Relaxed structures from a DFT study of a Ga dangling bond (backed by two As and one O) near the interface of Al2O3 on cation-terminated In0.5Ga0.5As(001)

They can include metastable forms and reference structures, such as a clean host or a free molecule. Learned potentials proposed many of the starting structures, and made any amorphous part.

A reaction's end (Al58As48Ga28H2In28O98, charge +1, net moment 1 μB), relaxed in r2SCAN:
262
Lattice="11.849 0 0 0 11.7451 0 0.4268 0.5867 31.418" pbc="T T T"
In 6.566 5.66 0.021
In 0.426 0.104 0.056
Ga 9.1 3.153 0.127
O 7.908 10.61 0.129
In 11.426 6.614 0.228
In 6.169 0.061 0.494
Ga 2.92 9.178 0.889
Ga 9.014 9.299 0.851
H 2.654 2.455 1.282
As 4.425 4.604 1.282
As 7.7 1.802 1.674
As 10.293 4.724 1.656
As 7.593 7.485 1.74
As 1.57 7.432 1.789
As 1.614 1.552 1.923
As 10.594 10.776 1.912
As 4.455 10.619 2.027
In 5.955 3.271 3.039
Ga 3.182 5.993 3.04
Ga 9.063 0.361 3.247
In 0.072 3.275 3.174
Ga 8.916 6.079 3.251
In 6.047 8.945 3.296
In 0.124 9.07 3.317
Ga 3.047 0.28 3.471
As 1.775 4.65 4.611
As 7.678 10.533 4.628
As 4.504 1.799 4.703
As 10.359 1.83 4.723
As 7.555 4.615 4.678
As 4.363 7.521 4.662
As 10.333 7.557 4.683
As 1.709 10.491 4.821
In 6.077 0.241 6.134
In 0.152 6.117 6.112
Ga 8.996 9.065 6.141
In 11.929 0.292 6.184
Ga 3.085 3.206 6.156
Ga 8.96 3.219 6.186
In 6.01 6.121 6.157
Ga 3.081 9.015 6.212
As 1.716 1.747 7.623
As 7.631 1.719 7.643
As 4.426 4.661 7.639
As 10.371 4.675 7.604
As 7.615 7.614 7.607
As 4.46 10.527 7.612
As 10.341 10.531 7.619
As 1.697 7.575 7.651
Ga 8.994 0.248 9.104
Ga 3.077 0.255 9.073
In 6.029 3.195 9.108
In 11.946 3.195 9.104
Ga 3.068 6.115 9.103
Ga 9.005 6.15 9.061
In 6.029 9.066 9.116
In 11.933 9.063 9.097
As 7.645 4.693 10.541
As 1.685 10.548 10.535
As 4.426 1.723 10.558
As 10.363 1.708 10.574
As 1.681 4.69 10.565
As 4.438 7.563 10.568
As 10.356 7.577 10.572
As 7.633 10.529 10.574
In 6.065 0.295 12.032
Ga 3.048 3.214 11.991
Ga 9.007 3.225 12.004
Ga 3.024 9.035 11.963
Ga 8.979 9.033 12.027
In 11.957 0.244 12.071
In 6.067 6.135 12.071
In 11.954 6.135 12.089
As 4.409 10.498 13.356
As 1.672 1.813 13.481
As 7.646 1.811 13.486
As 4.429 4.646 13.479
As 10.372 4.633 13.547
As 1.682 7.646 13.545
As 10.329 10.479 13.493
As 7.667 7.584 13.575
Ga 3.087 12.01 14.744
Ga 9.006 0.29 14.883
Ga 3.071 6.121 14.922
In 6 9.135 14.897
In 5.984 3.191 15.007
In 11.944 3.208 15.106
Ga 9.03 6.062 15.061
In 11.821 8.991 15.065
As 1.621 10.703 16.208
As 4.507 1.47 16.33
As 7.473 10.769 16.302
As 4.506 7.562 16.38
As 10.379 1.575 16.498
As 7.658 4.541 16.526
As 1.784 4.712 16.477
As 10.389 7.438 16.679
Ga 2.909 9.058 17.41
Ga 8.771 9.12 17.495
Ga 3.082 2.915 17.619
In 6.432 6.448 17.784
In 0.442 0.486 18.02
Ga 8.888 2.82 17.999
O 1.537 8.006 18.157
In 6.091 0.399 18.274
In 0.504 6.193 18.285
O 7.389 8.17 18.385
O 1.634 2.133 18.58
O 7.857 1.502 18.928
O 4.346 3.34 18.943
H 9.657 3.702 19.019
O 2.822 10.032 19.091
O 8.763 10.172 19.125
O 3.388 6.036 19.508
O 4.348 0.712 19.609
Al 1.365 8.992 19.589
Al 7.233 9.309 19.748
O 5.738 10.258 19.67
O 0.754 4.644 19.76
Al 4.598 4.851 19.776
O 6.088 5.843 19.787
O 11.514 9.349 19.835
O 11.683 11.774 19.96
Al 1.174 2.973 20.059
Al 10.211 10.655 20.122
Al 4.055 10.797 20.143
O 11.824 6.984 20.484
Al 4.39 2.26 20.57
Al 8.036 1.487 20.744
O 11.495 2.515 20.815
O 6.293 2.217 20.904
Al 3.127 6.833 20.986
O 2.293 8.339 20.954
O 9.601 0.506 21.119
O 2.618 2.948 21.087
Al 0.497 5.532 21.244
O 7.225 8.226 21.19
Al 6.229 6.729 21.348
Al 11.032 8.36 21.34
O 4.777 4.047 21.374
O 9.622 9.571 21.429
O 8.592 3.111 21.499
Al 11.454 0.858 21.626
O 3.224 10.637 21.81
Al 10.324 3.299 21.928
Al 6.734 3.705 21.9
O 7.366 11.943 21.926
O 2.163 5.684 22.001
O 4.581 6.951 21.987
O 4.321 1.234 22.185
O 10.996 4.92 22.226
O 1.277 0.935 22.397
Al 3.106 4.093 22.427
O 6.959 5.454 22.35
O 9.917 7.407 22.475
Al 8.515 8.57 22.491
O 0.366 9.071 22.529
Al 2.185 9.269 22.471
Al 6.006 1.115 22.6
Al 9.003 11.498 22.797
Al 2.903 12.124 22.828
O 10.886 11.47 23.052
O 11.04 2.332 23.243
O 6.547 2.722 23.361
Al 10.318 6.037 23.475
O 1.636 3.762 23.609
O 2.908 8.121 23.645
O 4.174 4.769 23.707
O 8.562 9.976 23.67
Al 1.063 2.08 23.784
Al 3.834 6.582 23.765
O 7.603 7.698 23.83
Al 11.832 10.241 23.818
O 8.854 1.174 23.951
Al 7.332 5.987 24.025
O 1.815 10.35 24.082
O 8.987 5.181 24.231
O 6.171 0.491 24.386
O 2.82 1.304 24.38
O 11.784 6.363 24.441
Al 7.353 1.792 24.595
Al 1.217 5.114 24.724
O 5.262 6.805 24.768
Al 10.341 1.672 24.872
Al 2.418 8.996 25.107
Al 8.175 8.952 25.088
O 12.123 1.494 25.247
O 11.044 9.564 25.238
Al 5.055 4.734 25.257
O 6.822 4.812 25.25
O 2.652 5.966 25.271
O 6.342 9.569 25.386
O 9.484 7.579 25.543
Al 8.554 4.148 25.701
Al 11.421 7.781 25.698
O 10.25 3.354 25.752
Al 3.703 1.507 25.897
Al 5.393 8.18 25.89
Al 6.071 11.25 25.855
O 4.589 3.097 26.038
O 7.836 2.53 26.074
O 1.264 8.315 26.227
O 3.734 8.78 26.248
O 9.78 0.506 26.27
O 1.101 4.303 26.327
O 4.577 11.854 26.57
O 8.585 9.721 26.68
Al 10.292 10.509 26.683
Al 0.768 1.063 26.846
O 4.545 5.386 26.949
Al 11.434 3.654 27.035
Al 2.645 5.189 26.989
O 11.162 6.585 27.04
Al 9.398 6.662 27.043
O 12.152 11.181 27.049
O 6.56 7.504 27.084
O 2.411 1.589 27.168
O 8.751 5.046 27.243
O 6.946 12.073 27.213
Al 8.475 1.27 27.349
Al 2.593 8.123 27.617
Al 4.904 3.687 27.779
O 11.588 2.083 27.882
O 1.916 6.459 28.035
Al 7.621 8.858 28.02
Al 5.638 6.359 28.149
O 10.808 9.489 28.199
O 8.857 7.486 28.436
O 6.03 9.752 28.429
Al 5.433 12.093 28.373
O 8.871 2.656 28.53
O 3.159 4.004 28.453
O 6.32 4.618 28.48
Al 12.076 6.185 28.468
O 4.154 7.565 28.451
O 4.874 2.118 28.55
O 11.629 4.485 28.608
Al 12.205 10.435 28.615
Al 8.082 4.224 28.72
O 1.943 9.522 28.715
Al 3.085 1.846 28.824
O 9.23 12.038 28.805
Al 10.511 1.45 29.2
O 3.701 11.873 29.158
Al 9.977 8.495 29.444
Al 5.205 8.59 29.441
O 8.409 9.505 29.516
O 6.227 7.156 29.736
O 11.374 7.2 29.65
O 11.761 11.816 29.691
Al 3.01 10.447 29.796
Al 8.076 11.165 29.795
Al 0.552 3.535 29.934
O 6.521 12.042 29.852
O 1.776 2.225 29.979
Ga 3.096 5.03 30.229
O 8.376 4.757 30.425
O 10.893 2.677 30.57
O 4.186 9.384 30.605
O 1.32 4.948 30.675
O 10.486 8.865 31.148
O 2.138 10.79 31.273

A reaction's end (Al58As48Ga28H2In28O98, charge +1, net moment 1 μB), relaxed in r2SCAN:
262
Lattice="11.849 0 0 0 11.7451 0 0.4268 0.5867 31.418" pbc="T T T"
Ga 9.196 3.137 0.06
O 7.89 10.599 0.094
In 11.393 6.593 0.265
In 6.131 0.012 0.43
Ga 2.181 3.625 0.661
Ga 8.955 9.268 0.846
Ga 2.906 9.185 0.856
As 4.102 4.994 1.306
As 7.706 1.766 1.583
As 10.234 4.725 1.698
As 1.484 7.525 1.833
As 7.472 7.529 1.756
As 1.554 1.639 1.872
As 10.542 10.792 1.857
As 4.417 10.651 2.015
H 4.627 3.752 2.053
Ga 9.018 0.329 3.23
In 11.795 3.232 3.247
Ga 8.875 6.176 3.221
In 6.319 3.064 3.348
Ga 2.905 6.097 3.253
In 5.995 8.999 3.33
In 0.063 9.176 3.334
Ga 3.038 0.385 3.4
As 4.457 1.855 4.742
As 1.606 4.641 4.731
As 4.289 7.592 4.708
As 10.295 7.624 4.696
As 7.615 10.575 4.673
As 10.247 1.808 4.775
As 7.601 4.762 4.791
As 1.695 10.597 4.795
In 6.03 0.275 6.194
In 11.894 0.322 6.208
Ga 3.03 3.269 6.222
In 5.92 6.196 6.218
In 11.898 6.184 6.19
Ga 3.02 9.097 6.23
Ga 8.951 9.107 6.166
Ga 8.94 3.256 6.271
As 7.575 7.657 7.638
As 10.305 10.564 7.644
As 1.676 1.776 7.655
As 7.58 1.763 7.692
As 4.382 4.702 7.691
As 10.326 4.715 7.685
As 1.648 7.64 7.671
As 4.408 10.569 7.654
Ga 3.036 0.294 9.116
Ga 8.965 0.284 9.133
Ga 3.018 6.176 9.13
Ga 8.945 6.189 9.115
In 5.994 9.111 9.149
In 11.89 9.107 9.137
In 5.99 3.238 9.164
In 11.926 3.233 9.151
As 10.335 1.741 10.599
As 4.389 1.757 10.592
As 1.655 4.737 10.593
As 7.604 4.731 10.589
As 4.406 7.603 10.591
As 10.32 7.612 10.601
As 1.649 10.584 10.568
As 7.606 10.568 10.598
Ga 3.021 3.256 12.019
Ga 8.984 3.258 12.032
Ga 2.993 9.07 11.988
In 6.04 0.331 12.058
In 11.926 0.28 12.104
In 6.029 6.179 12.109
In 11.922 6.172 12.117
Ga 8.95 9.068 12.054
As 4.389 10.526 13.368
As 1.648 1.848 13.497
As 7.627 1.841 13.504
As 4.405 4.677 13.501
As 10.307 10.506 13.515
As 10.352 4.66 13.566
As 7.646 7.617 13.596
As 1.659 7.676 13.563
Ga 3.07 0.297 14.751
Ga 8.991 0.322 14.902
Ga 3.048 6.149 14.941
In 5.981 9.169 14.914
In 5.965 3.22 15.023
In 11.93 3.241 15.128
Ga 9.013 6.089 15.078
In 11.802 9.017 15.086
As 1.613 10.724 16.207
As 4.506 1.481 16.326
As 7.468 10.789 16.312
As 4.498 7.583 16.382
As 10.378 1.597 16.505
As 7.646 4.562 16.531
As 1.777 4.733 16.491
As 10.382 7.452 16.689
Ga 2.905 9.077 17.406
Ga 8.769 9.133 17.497
Ga 3.086 2.926 17.614
In 6.422 6.468 17.788
In 0.442 0.496 18.025
Ga 8.891 2.842 18.004
O 1.535 8.022 18.144
In 6.101 0.41 18.281
In 0.506 6.207 18.308
O 7.383 8.188 18.379
O 1.641 2.138 18.567
O 7.88 1.504 18.914
O 4.361 3.343 18.924
H 9.654 3.741 19.012
O 2.826 10.04 19.084
O 8.771 10.177 19.123
O 3.405 6.037 19.498
O 4.35 0.712 19.581
Al 1.375 8.997 19.588
O 5.747 10.265 19.667
O 0.773 4.639 19.754
Al 4.612 4.849 19.769
O 6.101 5.844 19.778
Al 7.241 9.316 19.755
O 11.519 9.34 19.826
O 11.701 11.764 19.955
Al 1.189 2.968 20.054
Al 10.225 10.653 20.121
Al 4.064 10.798 20.135
O 11.837 6.972 20.468
Al 4.407 2.256 20.555
Al 8.058 1.475 20.733
O 11.502 2.509 20.788
O 6.313 2.199 20.878
O 2.307 8.33 20.941
Al 3.147 6.827 20.984
O 9.621 0.498 21.107
O 2.639 2.939 21.072
Al 0.518 5.524 21.24
O 7.238 8.221 21.184
Al 6.245 6.722 21.347
Al 11.044 8.352 21.331
O 4.799 4.03 21.355
O 9.632 9.568 21.424
O 8.607 3.1 21.481
Al 11.464 0.86 21.629
O 3.238 10.62 21.795
Al 10.338 3.294 21.911
Al 6.749 3.688 21.884
O 7.385 11.915 21.894
O 2.181 5.672 21.988
O 4.6 6.938 21.981
O 4.344 1.206 22.149
O 11.016 4.91 22.213
O 6.977 5.437 22.331
O 1.296 0.922 22.369
Al 3.123 4.081 22.419
O 9.936 7.396 22.456
Al 8.531 8.556 22.486
O 0.382 9.058 22.513
Al 2.202 9.251 22.466
Al 6.026 1.086 22.575
Al 9.019 11.473 22.784
Al 2.921 12.11 22.798
O 10.902 11.449 23.042
O 11.058 2.303 23.206
O 6.561 2.693 23.334
Al 10.34 6.03 23.464
O 1.653 3.748 23.589
O 2.924 8.096 23.633
O 4.206 4.746 23.684
O 8.577 9.958 23.669
Al 1.095 2.061 23.767
Al 3.85 6.555 23.782
O 7.632 7.674 23.814
Al 11.851 10.224 23.811
O 8.866 1.158 23.924
Al 7.349 5.966 24.009
O 1.833 10.328 24.07
O 9.013 5.153 24.194
O 2.847 1.293 24.337
O 11.811 6.353 24.422
O 6.195 12.198 24.35
Al 7.36 1.768 24.575
Al 1.244 5.101 24.717
Al 10.365 1.637 24.841
O 5.303 6.779 24.75
Al 8.202 8.92 25.084
Al 2.444 8.976 25.097
O 12.142 1.437 25.203
Al 5.089 4.686 25.235
O 6.859 4.776 25.221
O 11.061 9.532 25.222
O 2.689 5.927 25.261
O 6.377 9.526 25.384
O 9.508 7.541 25.523
O 10.285 3.315 25.728
Al 8.594 4.11 25.653
Al 11.452 7.757 25.683
Al 6.096 11.211 25.82
Al 3.739 1.474 25.854
Al 5.426 8.138 25.894
O 4.676 3.034 25.966
O 7.865 2.498 26.051
O 1.288 8.299 26.212
O 3.766 8.749 26.225
O 9.802 12.206 26.229
O 1.09 4.285 26.294
O 4.606 11.813 26.529
O 8.622 9.671 26.685
Al 10.32 10.472 26.677
Al 0.789 1.026 26.807
O 4.593 5.349 26.928
Al 11.457 3.643 27.035
Al 2.67 5.096 27.021
Al 9.419 6.632 27.026
O 11.182 6.567 27.033
O 12.145 11.152 27.029
O 2.437 1.496 27.102
O 6.609 7.456 27.076
O 8.81 4.999 27.194
O 6.972 12.024 27.178
Al 8.503 1.211 27.299
Al 2.64 8.077 27.599
Al 4.923 3.651 27.729
O 11.63 2.063 27.855
O 1.952 6.432 27.991
Al 7.652 8.803 28.021
Al 5.663 6.311 28.137
O 3.162 3.808 28.232
O 10.849 9.438 28.201
Al 5.438 12.094 28.328
Al 12.132 6.196 28.435
O 8.894 7.43 28.444
O 4.201 7.543 28.422
O 4.953 2.092 28.505
O 8.95 2.586 28.466
O 6.372 4.57 28.452
O 6.086 9.688 28.458
Al 8.133 4.147 28.633
O 11.751 4.481 28.633
Al 0.394 10.402 28.59
Al 3.117 1.944 28.728
O 1.986 9.507 28.69
O 9.254 11.977 28.763
Al 10.52 1.424 29.143
O 3.732 11.889 29.121
Al 10.01 8.454 29.442
Al 5.227 8.537 29.452
O 8.452 9.46 29.516
O 6.226 7.083 29.749
O 11.449 7.175 29.668
Al 8.083 11.121 29.747
O 11.772 11.784 29.661
Al 3.049 10.462 29.752
O 6.539 12.017 29.806
Al 0.626 3.503 29.936
O 1.829 2.19 29.971
O 8.573 4.679 30.278
O 10.939 2.622 30.543
O 4.195 9.37 30.599
O 1.254 4.746 31.026
O 10.436 8.787 31.183
O 2.157 10.807 31.234
In 7.162 6.104 31.341
In 0.859 0.701 31.414

A reaction's end (Al58As48Ga28H2In28O98, charge +1, net moment 1 μB), relaxed in r2SCAN:
262
Lattice="11.849 0 0 0 11.7451 0 0.4268 0.5867 31.418" pbc="T T T"
Ga 9.08 3.112 0.139
O 7.89 10.566 0.117
In 11.457 6.462 0.23
In 0.306 11.706 0.202
In 6.153 0.022 0.47
Ga 2.911 9.137 0.845
Ga 8.958 9.216 0.833
As 7.665 1.765 1.681
As 10.231 4.686 1.7
As 4.733 4.926 1.67
As 1.614 1.619 1.797
As 1.565 7.405 1.788
As 7.543 7.451 1.801
As 4.424 10.602 1.996
As 10.493 10.66 1.979
In 11.882 3.194 3.147
In 6.05 3.249 3.177
Ga 3.086 6.077 3.227
Ga 9.018 0.34 3.273
Ga 8.907 6.058 3.295
In 0.132 9.027 3.344
In 5.992 8.964 3.317
Ga 3.032 0.341 3.369
As 1.703 4.595 4.641
As 4.477 1.786 4.71
As 10.328 1.803 4.746
As 10.323 7.542 4.715
As 7.643 10.517 4.658
As 7.593 4.626 4.784
As 4.354 7.567 4.756
As 1.712 10.536 4.774
In 6.041 0.234 6.157
In 11.92 0.276 6.184
Ga 3.066 3.194 6.177
Ga 8.976 3.2 6.248
In 0.125 6.093 6.153
In 5.995 6.122 6.216
Ga 3.045 9.077 6.242
Ga 8.982 9.057 6.163
As 1.697 1.733 7.638
As 7.609 7.617 7.641
As 10.33 10.527 7.631
As 7.609 1.707 7.664
As 4.399 4.651 7.661
As 10.368 4.661 7.661
As 1.675 7.589 7.653
As 4.441 10.539 7.655
Ga 8.981 0.242 9.119
Ga 3.058 0.265 9.105
In 6.014 3.193 9.129
In 11.951 3.183 9.141
Ga 3.049 6.128 9.111
Ga 8.993 6.147 9.094
In 6.016 9.068 9.143
In 11.914 9.061 9.116
As 4.413 1.728 10.581
As 10.35 1.702 10.589
As 1.675 4.699 10.581
As 7.628 4.692 10.559
As 4.424 7.563 10.581
As 10.345 7.577 10.593
As 1.667 10.547 10.551
As 7.623 10.531 10.592
In 6.057 0.3 12.048
Ga 3.042 3.226 12.008
Ga 8.998 3.226 12.017
Ga 3.011 9.038 11.975
Ga 8.968 9.035 12.044
In 11.944 0.244 12.089
In 6.055 6.139 12.087
In 11.946 6.138 12.107
As 4.4 10.501 13.361
As 1.662 1.821 13.485
As 7.638 1.817 13.496
As 4.422 4.652 13.493
As 10.32 10.48 13.506
As 10.363 4.635 13.555
As 7.657 7.587 13.585
As 1.674 7.651 13.555
Ga 3.081 0.274 14.744
Ga 9.001 0.297 14.891
Ga 3.063 6.128 14.932
In 5.993 9.142 14.904
In 5.978 3.197 15.018
In 11.939 3.215 15.115
Ga 9.024 6.066 15.067
In 11.815 8.995 15.077
As 1.617 10.711 16.204
As 4.503 1.472 16.328
As 7.468 10.776 16.302
As 4.503 7.567 16.381
As 10.377 1.579 16.5
As 7.655 4.547 16.529
As 1.778 4.72 16.48
As 10.383 7.441 16.683
Ga 2.91 9.066 17.403
Ga 8.77 9.128 17.493
Ga 3.081 2.922 17.615
In 6.433 6.457 17.784
In 0.443 0.491 18.02
Ga 8.891 2.829 18
O 1.533 8.017 18.142
In 6.094 0.407 18.275
In 0.503 6.203 18.29
O 7.387 8.181 18.38
O 1.632 2.14 18.572
O 7.863 1.508 18.921
O 4.351 3.349 18.928
H 9.661 3.716 19.013
O 2.823 10.04 19.079
O 8.763 10.183 19.117
O 3.389 6.043 19.495
O 4.347 0.72 19.592
Al 1.365 9 19.578
Al 7.234 9.319 19.745
O 5.74 10.27 19.66
O 0.752 4.649 19.752
Al 4.599 4.859 19.767
O 6.091 5.85 19.779
O 11.514 9.358 19.821
O 11.684 11.783 19.955
Al 1.174 2.978 20.054
Al 10.211 10.667 20.116
Al 4.055 10.806 20.131
O 11.824 6.989 20.467
Al 4.395 2.267 20.559
Al 8.038 1.494 20.739
O 11.492 2.525 20.804
O 6.298 2.221 20.892
O 2.291 8.342 20.939
Al 3.129 6.837 20.978
O 9.603 0.517 21.113
O 2.623 2.952 21.073
Al 0.496 5.539 21.236
O 7.227 8.236 21.184
Al 6.232 6.737 21.342
Al 11.034 8.369 21.328
O 4.781 4.048 21.358
O 9.624 9.582 21.419
O 8.592 3.119 21.491
Al 11.451 0.872 21.624
O 3.222 10.64 21.79
Al 10.323 3.31 21.922
Al 6.737 3.712 21.892
O 7.369 11.944 21.915
O 2.161 5.686 21.984
O 4.584 6.953 21.972
O 4.326 1.229 22.164
O 10.996 4.929 22.217
O 6.961 5.461 22.343
O 1.276 0.943 22.382
Al 3.106 4.098 22.415
O 9.921 7.417 22.455
Al 8.521 8.581 22.484
O 0.367 9.081 22.516
Al 2.187 9.27 22.457
Al 6.008 1.114 22.591
Al 9.005 11.508 22.794
Al 2.901 12.125 22.806
O 10.888 11.479 23.047
O 11.038 2.336 23.231
O 6.544 2.722 23.349
Al 10.318 6.052 23.465
O 1.64 3.767 23.593
O 2.916 8.122 23.624
O 4.191 4.768 23.681
O 8.576 9.987 23.667
Al 1.072 2.084 23.777
Al 3.846 6.581 23.772
O 7.625 7.712 23.819
Al 11.839 10.253 23.809
O 8.847 1.18 23.948
Al 7.316 6.01 24.022
O 1.825 10.357 24.062
O 8.991 5.197 24.222
O 6.171 0.487 24.375
O 2.824 1.304 24.351
O 11.794 6.387 24.414
Al 7.341 1.798 24.594
Al 1.223 5.132 24.704
O 5.311 6.82 24.721
Al 10.341 1.674 24.86
Al 2.44 9.003 25.086
Al 8.2 8.959 25.086
O 12.12 1.491 25.235
Al 5.079 4.678 25.217
O 6.84 4.804 25.229
O 2.671 5.959 25.243
O 11.055 9.582 25.235
O 6.378 9.565 25.39
O 9.495 7.588 25.528
O 10.25 3.345 25.747
Al 8.561 4.149 25.678
Al 11.438 7.799 25.672
Al 6.085 11.243 25.846
Al 3.726 1.485 25.859
Al 5.426 8.17 25.875
O 4.673 3.042 25.955
O 7.839 2.533 26.069
O 1.281 8.337 26.204
O 3.764 8.776 26.211
O 9.789 0.515 26.268
O 1.065 4.325 26.29
O 4.589 11.833 26.558
O 8.62 9.71 26.694
Al 10.312 10.516 26.699
Al 0.769 1.072 26.834
O 4.587 5.381 26.889
Al 11.432 3.677 27.024
Al 2.665 5.135 26.99
O 11.171 6.614 27.013
Al 9.408 6.663 27.023
O 2.421 1.524 27.114
O 6.604 7.488 27.069
O 12.119 11.205 27.068
O 8.779 5.038 27.226
O 6.959 12.062 27.201
Al 8.476 1.266 27.332
Al 2.629 8.116 27.588
Al 4.919 3.687 27.71
O 11.632 2.118 27.917
O 1.948 6.462 27.971
Al 7.658 8.833 28.023
Al 5.64 6.345 28.113
O 3.163 3.843 28.18
O 10.844 9.483 28.231
Al 12.127 6.227 28.401
O 4.194 7.57 28.401
O 6.093 9.723 28.446
Al 5.433 12.134 28.356
O 4.954 2.133 28.5
O 8.883 2.641 28.516
O 6.336 4.622 28.453
O 8.896 7.453 28.453
O 11.645 4.539 28.601
Al 0.39 10.443 28.622
Al 3.123 2.001 28.71
Al 8.082 4.209 28.685
O 1.987 9.556 28.683
O 9.238 12.013 28.795
Al 10.503 1.436 29.186
O 3.705 11.959 29.158
Al 5.211 8.581 29.422
Al 10.023 8.465 29.456
O 8.453 9.473 29.527
O 11.47 7.196 29.649
O 6.211 7.126 29.736
O 11.799 11.841 29.712
Al 3.032 10.514 29.767
Al 8.07 11.131 29.771
O 6.53 12.031 29.835
Al 0.457 3.541 29.905
O 1.877 2.385 29.999
O 8.386 4.735 30.408
O 10.838 2.652 30.552
O 4.195 9.412 30.569
H 4.126 4.065 31.047
O 1.179 4.722 30.997
O 10.454 8.746 31.195
O 2.129 10.769 31.259
Ga 2.665 3.669 31.354
In 7.136 6.282 31.356
